Relaxed structures from a DFT study of one CO2 molecule in amorphous silicon oxycarbide with 9% C and no H (modelled as Si42C10O64)

They can include metastable forms, forms that only their symmetry keeps from distorting, and reference structures, such as a clean host or a free molecule. Many lattices were held, and may come from another functional. Learned potentials proposed many of the starting structures, and made any amorphous part.

A cell of the film with one added CO2 (11 C, 66 O and 42 Si atoms), relaxed in r2SCAN+rVV10:
119
Lattice="11.7218 -0.2661 -0.0354 -0.2665 11.6506 -0.3247 -0.0356 -0.3248 11.7668" pbc="T T T"
Si 9.357 10.255 -0.116
O 9.834 6.57 0.357
O 1.372 5.368 0.638
O 7.299 6.365 0.94
Si 1.521 8.68 0.961
Si 9.012 3.235 1.112
C 2.229 4.738 1.125
O 10.281 2.219 1.156
O 1.506 10.241 1.364
Si 1.756 0.182 1.535
Si 6.486 1.553 1.507
O 2.942 8.044 1.512
O 9.252 10.101 1.499
O 3.088 4.105 1.602
Si 8.82 6.295 1.624
O 0.246 8.03 1.718
O 7.712 2.539 1.753
O 6.919 0.093 2.035
O 0.44 0.891 2.145
O 2.986 0.867 2.263
Si 11.213 1.856 2.403
O 5.249 2.039 2.42
C 9.221 4.61 2.418
O 0.159 3.577 2.848
C 9.253 7.562 2.903
Si 8.688 9.428 2.877
Si 11.128 7.468 3.038
O 7.054 9.666 3.026
Si 3.32 8.036 3.094
Si 6.251 11.086 3.142
Si 4.192 1.146 3.27
O 4.631 11.341 3.271
Si 10.892 4.485 3.418
O 10.158 1.411 3.545
O 11.558 5.956 3.52
O 4.791 8.465 3.628
O 2.965 6.596 3.744
O 2.408 9.155 3.746
O 6.846 7.059 3.907
O 9.253 10.309 4.13
Si 8.492 4.019 4.171
O -0.14 8.807 4.194
O 1.13 11.232 4.278
O 7.626 2.656 4.357
Si 8.377 6.871 4.442
O 3.722 2.006 4.573
Si 1.178 9.639 4.6
O 7.027 0.179 4.823
Si 5.718 7.815 4.791
Si 10.451 1.998 5.04
C 10.179 3.785 4.989
O 0.297 1.887 5.322
O 5.341 3.944 5.346
O 2.829 4.544 5.26
Si 3.128 6.14 5.308
Si 7.59 1.513 5.527
Si 3.849 3.302 5.547
C 8.02 5.306 5.484
O 8.987 7.955 5.469
Si 9.402 10.929 5.626
Si 0.763 0.426 5.812
C 4.859 6.637 5.897
O 6.538 8.753 5.887
O 10.981 10.889 5.985
C 9.28 1.081 6.141
Si 6.101 5.202 6.083
O 1.47 9.485 6.171
O 2.062 6.948 6.274
Si 9.567 4.56 6.565
Si 8.027 8.605 6.587
O 6.68 2.096 6.751
O 8.6 10.094 6.792
O 1.73 0.625 7.071
O 3.539 2.891 7.086
Si 2.036 8.355 7.15
O 10.862 5.272 7.355
O 3.607 8.659 7.521
Si 4.598 7.379 7.597
Si 9.686 1.665 7.849
O 8.226 7.497 7.772
Si 7.042 3.163 7.949
C 6.263 4.884 7.923
C 8.898 3.39 7.954
O 1.346 4.095 8.02
O 11.32 1.581 8.05
Si 0.978 1.024 8.449
Si 2.683 3.249 8.428
O 3.782 6.229 8.433
Si 7.212 6.455 8.55
O 5.948 7.563 8.499
O 1.126 8.436 8.478
Si 0.153 5.028 8.604
O 0.447 11.328 8.988
O 9.065 0.769 9.067
Si 4.766 5.149 9.138
O 2.064 1.965 9.198
O 6.466 2.438 9.296
O 1.017 6.112 9.42
O 3.767 3.912 9.454
Si 9.216 4.059 9.7
O 10.85 4.194 9.725
Si 0.628 7.623 9.785
O 10.733 7.371 9.895
C 8.193 5.781 10.012
O 5.398 5.851 10.501
Si 9.461 1.003 10.646
Si 9.395 7.039 10.742
O 11.084 0.944 10.766
Si 0.299 -0.11 10.861
Si 6.878 2.511 10.852
C 8.726 2.722 11.001
O 8.736 8.524 11.042
O 1.363 8.137 11.131
O 10.889 10.063 11.169
Si 6.788 5.423 11.265
O 8.888 -0.33 11.452
O 6.384 3.879 11.566
O 1.649 0.15 11.709
O 6.196 1.277 11.664

A cell of the film with one added CO2 (11 C, 66 O and 42 Si atoms), relaxed in r2SCAN+rVV10:
119
Lattice="11.7218 -0.2661 -0.0354 -0.2665 11.6506 -0.3247 -0.0356 -0.3248 11.7668" pbc="T T T"
Si 9.349 10.245 -0.112
O 9.815 6.565 0.363
O 7.284 6.329 0.947
Si 1.514 8.659 0.967
Si 8.95 3.244 1.129
O 10.132 2.13 1.204
O 1.444 10.21 1.396
Si 6.437 1.587 1.508
O 2.941 8.046 1.514
O 9.261 10.088 1.503
Si 1.708 0.149 1.554
Si 8.805 6.284 1.632
O 7.574 2.679 1.746
O 0.256 7.956 1.708
O 6.963 0.179 2.083
O 0.367 0.854 2.108
O 2.908 0.835 2.328
Si 11.145 1.812 2.402
O 5.149 2.033 2.367
C 9.214 4.604 2.43
O 0.1 3.537 2.806
C 9.25 7.551 2.908
Si 8.686 9.421 2.881
Si 11.129 7.439 3.035
O 7.053 9.679 3.001
Si 3.324 8.03 3.094
Si 6.263 11.103 3.145
O 4.638 11.34 3.249
Si 4.155 1.124 3.276
Si 10.881 4.46 3.415
O 11.548 5.929 3.533
O 10.146 1.363 3.589
O 4.797 8.454 3.624
O 2.964 6.595 3.751
O 2.424 9.156 3.754
O 6.849 7.054 3.914
O 9.243 10.293 4.143
Si 8.487 4.003 4.181
O -0.13 8.794 4.171
O 1.125 11.223 4.283
O 7.63 2.631 4.354
Si 8.378 6.861 4.452
O 3.725 1.992 4.588
Si 1.18 9.628 4.595
Si 5.717 7.809 4.794
O 7.016 0.159 4.853
C 10.177 3.768 4.995
Si 10.452 1.983 5.065
O 0.301 1.879 5.342
O 5.338 3.936 5.349
O 2.83 4.534 5.261
Si 3.126 6.131 5.309
Si 7.591 1.498 5.539
C 8.017 5.292 5.491
O 8.983 7.942 5.484
Si 3.848 3.292 5.557
Si 9.399 10.918 5.638
Si 0.762 0.414 5.823
C 4.857 6.63 5.899
O 6.536 8.749 5.888
O 10.979 10.877 5.991
Si 6.097 5.194 6.091
C 9.277 1.069 6.164
O 1.458 9.467 6.168
O 2.059 6.933 6.281
Si 9.566 4.547 6.573
Si 8.02 8.601 6.597
O 6.674 2.098 6.746
O 8.605 10.083 6.804
O 1.729 0.607 7.083
O 3.535 2.885 7.095
Si 2.027 8.342 7.151
O 10.861 5.259 7.365
O 3.596 8.65 7.531
Si 4.588 7.368 7.596
O 8.215 7.493 7.784
Si 9.686 1.657 7.869
C 6.256 4.875 7.931
Si 7.038 3.153 7.951
C 8.894 3.381 7.963
O 1.345 4.089 8.039
O 11.323 1.582 8.063
Si 2.684 3.241 8.44
O 3.772 6.217 8.431
Si 0.977 1.019 8.457
O 5.935 7.556 8.503
O 1.113 8.422 8.478
Si 0.147 5.016 8.618
Si 7.202 6.447 8.555
O 6.26 10.617 8.926
O 0.43 11.329 9
O 9.085 0.768 9.096
Si 4.758 5.146 9.147
O 2.069 1.953 9.205
O 6.464 2.402 9.283
O 1.003 6.101 9.445
O 3.771 3.903 9.462
Si 9.204 4.054 9.708
O 10.84 4.186 9.738
Si 0.616 7.619 9.791
O 10.721 7.366 9.905
C 8.182 5.775 10.017
C 5.909 10.182 9.953
O 5.387 5.872 10.499
Si 9.462 1.004 10.678
Si 9.379 7.032 10.747
O 11.085 0.945 10.818
Si 6.865 2.498 10.839
Si 0.293 -0.117 10.876
C 8.71 2.723 11.011
O 8.717 8.518 11.043
O 5.559 9.742 10.978
O 1.357 8.132 11.134
O 10.876 10.049 11.162
Si 6.769 5.417 11.261
O 8.872 -0.346 11.453
O 6.338 3.871 11.513
O 1.651 0.106 11.723
O 6.192 1.254 11.653

A cell of the film with one added CO2 (11 C, 66 O and 42 Si atoms), relaxed in r2SCAN+rVV10:
119
Lattice="11.7218 -0.2661 -0.0354 -0.2665 11.6506 -0.3247 -0.0356 -0.3248 11.7668" pbc="T T T"
Si 9.359 10.249 -0.117
O 4.164 10.822 -0.072
O 9.818 6.549 0.352
O 7.285 6.316 0.934
Si 1.518 8.658 0.955
Si 8.911 3.253 1.13
O 10.04 2.085 1.229
O 1.404 10.198 1.413
Si 6.407 1.613 1.493
O 2.95 8.061 1.506
O 9.281 10.098 1.5
Si 1.686 0.136 1.568
Si 8.806 6.28 1.621
O 7.497 2.758 1.725
O 0.267 7.921 1.674
O 6.982 0.232 2.09
O 0.321 0.837 2.063
O 5.092 2.026 2.323
O 2.847 0.831 2.389
Si 11.104 1.789 2.391
C 9.211 4.604 2.426
O 0.069 3.514 2.769
C 9.26 7.552 2.89
Si 8.697 9.427 2.871
Si 11.14 7.426 3.006
O 7.064 9.698 2.971
Si 3.337 8.044 3.084
Si 6.275 11.122 3.132
O 4.65 11.347 3.234
Si 4.139 1.118 3.274
Si 10.878 4.449 3.398
O 11.552 5.915 3.511
O 10.152 1.335 3.61
O 4.818 8.452 3.601
O 2.964 6.611 3.74
O 2.456 9.18 3.756
O 6.867 7.052 3.896
O -0.108 8.788 4.129
O 9.246 10.287 4.145
Si 8.491 4.003 4.176
O 7.641 2.624 4.338
O 1.116 11.226 4.279
Si 8.395 6.858 4.437
O 3.745 1.989 4.594
Si 1.189 9.63 4.576
Si 5.733 7.806 4.774
O 7.025 0.157 4.853
C 10.184 3.765 4.986
Si 10.463 1.98 5.073
O 2.843 4.537 5.242
O 5.35 3.942 5.341
Si 3.133 6.136 5.294
O 0.311 1.882 5.354
Si 7.601 1.499 5.531
C 8.026 5.293 5.483
O 9.009 7.936 5.468
Si 3.861 3.297 5.551
Si 9.403 10.919 5.638
Si 0.767 0.411 5.828
C 4.867 6.633 5.881
O 6.558 8.742 5.866
O 10.981 10.878 5.996
Si 6.106 5.199 6.083
C 9.282 1.069 6.171
O 1.444 9.459 6.152
O 2.064 6.93 6.269
Si 9.575 4.548 6.565
Si 8.04 8.59 6.579
O 6.681 2.108 6.729
O 8.607 10.077 6.802
O 1.738 0.603 7.086
O 3.544 2.9 7.092
Si 2.032 8.344 7.133
O 10.868 5.264 7.357
O 3.603 8.658 7.497
Si 4.601 7.382 7.575
O 8.237 7.484 7.765
Si 9.695 1.66 7.874
Si 7.045 3.157 7.939
C 6.263 4.881 7.925
C 8.902 3.385 7.958
O 1.353 4.1 8.031
O 11.333 1.587 8.067
Si 2.694 3.256 8.436
O 3.784 6.236 8.417
Si 0.991 1.029 8.459
Si 7.212 6.455 8.541
O 5.953 7.572 8.471
O 1.127 8.426 8.467
Si 0.153 5.024 8.612
O 0.44 11.346 9.01
O 9.1 0.772 9.106
Si 4.766 5.165 9.138
O 2.077 1.97 9.204
O 6.477 2.382 9.258
O 1.01 6.108 9.442
O 3.777 3.924 9.457
O 3.896 11.178 9.47
Si 9.208 4.063 9.702
O 10.844 4.193 9.731
Si 0.627 7.628 9.781
O 10.734 7.374 9.905
C 8.19 5.785 10.004
O 5.395 5.909 10.484
C 4.011 10.846 10.579
Si 9.47 1.012 10.693
Si 9.39 7.034 10.742
O 11.096 0.962 10.844
Si 6.864 2.5 10.815
Si 0.299 -0.106 10.884
C 8.707 2.734 11.008
O 1.38 8.153 11.117
O 8.729 8.515 11.054
Si 6.772 5.426 11.239
O 10.884 10.052 11.151
O 8.881 -0.345 11.449
O 6.318 3.882 11.451
O 6.184 1.262 11.635
O 1.666 0.095 11.732

A cell of the film with one added CO2 (11 C, 66 O and 42 Si atoms), relaxed in r2SCAN+rVV10:
119
Lattice="11.7218 -0.2661 -0.0354 -0.2665 11.6506 -0.3247 -0.0356 -0.3248 11.7668" pbc="T T T"
Si 9.339 10.246 -0.115
O 9.819 6.566 0.362
O 2.219 3.42 0.57
C 1.656 4.443 0.597
O 1.09 5.466 0.622
O 7.284 6.361 0.943
Si 1.504 8.677 0.971
O 10.301 2.243 1.148
Si 9.008 3.228 1.113
O 1.503 10.238 1.375
Si 1.753 0.178 1.527
Si 6.48 1.54 1.509
O 2.922 8.033 1.518
O 9.229 10.093 1.499
Si 8.805 6.29 1.628
O 0.221 8.046 1.73
O 7.724 2.505 1.755
O 6.894 0.076 2.035
O 0.44 0.894 2.139
O 2.984 0.862 2.255
Si 11.219 1.861 2.402
O 5.242 2.039 2.421
C 9.206 4.605 2.421
O 0.156 3.583 2.861
C 9.233 7.557 2.907
Si 8.668 9.421 2.879
Si 11.107 7.471 3.047
O 7.035 9.656 3.033
Si 3.301 8.016 3.098
Si 6.233 11.076 3.147
Si 4.182 1.14 3.269
O 4.615 11.336 3.278
Si 10.881 4.486 3.425
O 10.153 1.413 3.535
O 11.536 5.96 3.533
O 4.77 8.456 3.634
O 2.961 6.573 3.75
O 2.382 9.124 3.757
O 6.827 7.051 3.913
O 9.236 10.305 4.128
Si 8.48 4.014 4.173
O -0.167 8.806 4.21
O 1.123 11.22 4.28
O 7.612 2.651 4.358
Si 8.359 6.865 4.446
O 3.709 2.005 4.568
Si 1.159 9.628 4.609
O 7.013 0.174 4.824
Si 5.699 7.809 4.797
Si 10.439 1.992 5.035
C 10.165 3.779 4.992
O 0.285 1.878 5.318
O 2.817 4.534 5.274
Si 3.116 6.13 5.316
O 5.328 3.936 5.35
Si 7.577 1.507 5.527
C 8.007 5.3 5.487
O 8.968 7.951 5.472
Si 3.839 3.292 5.554
Si 9.388 10.922 5.625
Si 0.751 0.418 5.81
C 4.845 6.629 5.905
O 6.52 8.749 5.892
O 10.967 10.882 5.981
C 9.268 1.075 6.137
Si 6.088 5.196 6.088
O 1.453 9.477 6.18
O 2.048 6.939 6.28
Si 9.554 4.553 6.568
Si 8.009 8.601 6.591
O 6.67 2.088 6.755
O 8.585 10.09 6.792
O 1.716 0.618 7.07
O 3.529 2.872 7.09
Si 2.022 8.347 7.157
O 10.852 5.264 7.358
O 3.593 8.65 7.529
Si 4.585 7.371 7.605
Si 9.673 1.658 7.847
O 8.21 7.493 7.776
C 6.251 4.876 7.926
O 11.307 1.575 8.049
Si 7.031 3.157 7.952
C 8.887 3.382 7.956
O 1.337 4.085 8.024
Si 0.962 1.012 8.448
Si 2.672 3.232 8.43
O 3.769 6.22 8.441
O 5.933 7.554 8.509
O 1.114 8.424 8.486
Si 0.143 5.019 8.604
Si 7.199 6.448 8.554
O 0.423 11.314 8.981
O 9.053 0.762 9.065
Si 4.753 5.137 9.14
O 2.048 1.951 9.198
O 6.454 2.436 9.301
O 1.006 6.1 9.428
O 3.754 3.9 9.454
Si 9.206 4.049 9.702
O 10.843 4.18 9.727
Si 0.615 7.613 9.794
O 10.719 7.357 9.898
C 8.182 5.771 10.015
O 5.387 5.833 10.505
Si 9.45 0.993 10.643
Si 9.381 7.03 10.746
O 11.072 0.93 10.767
Si 0.285 -0.128 10.858
Si 6.869 2.504 10.857
C 8.717 2.712 11.002
O 8.719 8.515 11.04
O 1.345 8.13 11.141
O 10.87 10.05 11.168
Si 6.778 5.413 11.27
O 8.874 -0.336 11.454
O 6.38 3.868 11.582
O 1.64 0.114 11.697
O 6.186 1.27 11.668

A cell of the film with one added CO2 (11 C, 66 O and 42 Si atoms), relaxed in r2SCAN+rVV10:
119
Lattice="11.7218 -0.2661 -0.0354 -0.2665 11.6506 -0.3247 -0.0356 -0.3248 11.7668" pbc="T T T"
Si 9.381 10.298 -0.138
O 9.861 6.618 0.34
O 2.297 3.507 0.558
C 1.703 4.512 0.583
O 1.103 5.516 0.605
O 7.326 6.409 0.92
Si 1.546 8.729 0.95
O 10.333 2.287 1.127
Si 9.047 3.279 1.091
O 1.553 10.291 1.349
Si 1.792 0.231 1.507
Si 6.517 1.594 1.486
O 2.962 8.081 1.497
O 9.27 10.144 1.476
Si 8.847 6.341 1.605
O 7.756 2.566 1.732
O 0.261 8.104 1.71
O 6.938 0.132 2.013
O 0.473 0.938 2.118
O 3.017 0.919 2.24
Si 11.254 1.907 2.38
O 5.279 2.09 2.397
C 9.249 4.655 2.398
O 0.194 3.629 2.835
C 9.273 7.608 2.884
Si 8.708 9.472 2.856
Si 11.147 7.522 3.026
O 7.075 9.708 3.008
Si 3.341 8.063 3.077
Si 6.274 11.129 3.123
Si 4.221 1.192 3.248
O 4.655 11.386 3.251
Si 10.923 4.535 3.4
O 10.189 1.462 3.514
O -0.143 6.275 3.542
O 4.808 8.508 3.614
O 3.007 6.619 3.726
O 2.417 9.167 3.736
O 6.866 7.104 3.891
O 9.275 10.355 4.106
Si 8.522 4.065 4.151
O -0.13 8.854 4.193
O 7.654 2.702 4.336
O 1.164 11.267 4.259
Si 8.399 6.917 4.423
O 3.753 2.053 4.55
Si 1.197 9.675 4.59
O 7.051 0.225 4.801
Si 5.739 7.861 4.775
Si 10.479 2.042 5.013
C 10.208 3.83 4.969
O 0.325 1.926 5.292
O 5.37 3.987 5.329
O 2.858 4.582 5.255
Si 3.159 6.179 5.294
O 9.007 8.002 5.449
Si 7.618 1.558 5.505
Si 3.881 3.341 5.534
C 8.048 5.351 5.464
Si 9.428 10.973 5.603
Si 0.791 0.467 5.787
C 4.888 6.68 5.884
O 6.56 8.801 5.87
O 11.008 10.931 5.959
C 9.308 1.125 6.115
Si 6.13 5.247 6.066
O 1.493 9.527 6.161
O 2.091 6.99 6.256
Si 9.596 4.604 6.545
Si 8.05 8.652 6.569
O 6.71 2.139 6.732
O 8.625 10.141 6.77
O 1.756 0.669 7.047
O 3.573 2.922 7.071
Si 2.065 8.396 7.135
O 10.893 5.315 7.337
O 3.635 8.701 7.506
Si 4.627 7.422 7.583
Si 9.714 1.709 7.824
O 8.252 7.544 7.754
Si 7.072 3.208 7.929
C 8.928 3.433 7.933
C 6.292 4.927 7.904
O 11.347 1.625 8.025
O 1.379 4.137 8
Si 1.003 1.064 8.425
Si 2.714 3.284 8.408
O 3.81 6.271 8.418
Si 7.241 6.499 8.532
O 5.976 7.605 8.486
O 1.157 8.471 8.465
Si 0.184 5.069 8.582
O 9.094 0.812 9.042
O 0.466 11.366 8.96
Si 4.795 5.189 9.119
O 2.088 2.003 9.176
O 6.495 2.484 9.277
O 3.795 3.953 9.433
O 1.046 6.148 9.41
Si 9.247 4.099 9.679
O 10.884 4.228 9.703
Si 0.656 7.661 9.773
O 10.76 7.408 9.874
C 8.223 5.822 9.992
O 5.428 5.887 10.482
Si 9.49 1.045 10.621
O 11.113 0.983 10.744
Si 9.422 7.081 10.723
Si 0.326 -0.074 10.836
Si 6.908 2.554 10.833
C 8.756 2.763 10.979
O 8.761 8.567 11.017
O 1.385 8.179 11.12
O 10.912 10.103 11.147
Si 6.819 5.464 11.247
O 8.915 -0.285 11.43
O 6.226 1.32 11.644
O 6.418 3.919 11.554
O 1.68 0.173 11.677

A cell of the film with one added CO2 (11 C, 66 O and 42 Si atoms), relaxed in r2SCAN+rVV10:
119
Lattice="11.7218 -0.2661 -0.0354 -0.2665 11.6506 -0.3247 -0.0356 -0.3248 11.7668" pbc="T T T"
O 6.469 4.147 -0.108
Si 9.306 10.213 -0.114
O 9.824 6.554 0.363
O 7.295 6.357 0.926
Si 1.408 8.708 1.034
O 10.373 2.279 1.133
Si 9.035 3.196 1.109
Si 1.748 0.183 1.542
Si 6.512 1.489 1.511
O 9.2 10.066 1.501
O 1.379 10.256 1.456
Si 8.809 6.276 1.63
O 2.838 8.114 1.599
O 7.799 2.395 1.759
O 0.172 7.996 1.78
O 6.871 0.006 2.025
O 3.045 0.83 2.185
O 0.5 0.962 2.184
Si 11.253 1.909 2.412
O 5.29 2.015 2.433
C 9.197 4.586 2.421
O 0.178 3.622 2.895
C 9.21 7.539 2.92
Si 8.649 9.397 2.886
Si 11.069 7.462 3.111
O 7.019 9.619 3.056
Si 3.264 8.042 3.159
Si 6.216 11.039 3.152
Si 4.198 1.125 3.25
O 4.603 11.317 3.293
O 10.166 1.43 3.516
Si 10.869 4.484 3.455
O 11.496 5.962 3.615
O 4.756 8.445 3.648
O 2.912 6.593 3.783
O 6.799 7.025 3.916
O 2.394 9.154 3.865
O 9.229 10.284 4.127
Si 8.467 3.994 4.172
O -0.182 8.809 4.247
O 1.103 11.219 4.306
O 7.597 2.633 4.36
Si 8.331 6.843 4.449
O 3.676 2.001 4.521
Si 1.134 9.634 4.67
O 7.009 0.15 4.816
Si 5.681 7.787 4.808
Si 10.425 1.978 5.032
C 10.145 3.76 5.002
O 0.27 1.879 5.338
O 5.303 3.906 5.338
O 2.792 4.526 5.274
Si 3.088 6.121 5.338
Si 7.567 1.483 5.523
Si 3.807 3.273 5.529
C 7.991 5.278 5.481
O 8.951 7.925 5.474
Si 9.374 10.899 5.625
Si 0.731 0.42 5.829
C 4.828 6.601 5.909
O 6.508 8.717 5.906
O 10.952 10.87 5.992
C 9.258 1.051 6.128
Si 6.078 5.165 6.063
O 1.416 9.468 6.242
O 2.03 6.924 6.322
Si 9.548 4.532 6.576
Si 8 8.572 6.602
O 6.665 2.05 6.762
O 8.574 10.064 6.793
O 1.701 0.596 7.086
O 3.481 2.819 7.051
Si 2.015 8.334 7.198
O 10.847 5.239 7.367
Si 4.584 7.329 7.618
O 3.591 8.61 7.559
Si 9.665 1.627 7.841
O 8.214 7.46 7.783
Si 7.04 3.127 7.947
C 6.271 4.836 7.883
C 8.891 3.35 7.956
O 1.349 4.084 8.044
O 11.295 1.54 8.058
Si 2.665 3.188 8.415
O 3.793 6.148 8.443
Si 0.947 0.979 8.465
O 5.941 7.512 8.504
O 1.129 8.435 8.542
Si 0.144 5.006 8.617
Si 7.202 6.405 8.553
O 0.415 11.274 8.991
O 9.032 0.728 9.052
Si 4.794 5.034 9.077
O 2.03 1.925 9.207
O 6.454 2.449 9.318
O 3.806 3.801 9.402
O 0.968 6.114 9.446
Si 9.221 4.009 9.7
O 10.853 4.142 9.731
Si 0.566 7.622 9.817
O 10.673 7.364 9.87
C 8.208 5.719 10.005
O 5.491 5.703 10.417
Si 9.433 0.953 10.63
Si 9.362 7.005 10.744
O 11.051 0.88 10.76
Si 0.262 -0.173 10.864
Si 6.882 2.474 10.872
O 4.05 7.992 10.878
C 8.728 2.673 10.999
O 8.683 8.481 11.046
C 3.557 6.966 11.146
O 1.221 8.154 11.205
O 10.84 10.012 11.176
Si 6.836 5.347 11.268
O 8.849 -0.367 11.449
O 3.043 5.947 11.399
O 1.614 0.078 11.708
O 6.199 1.236 11.673
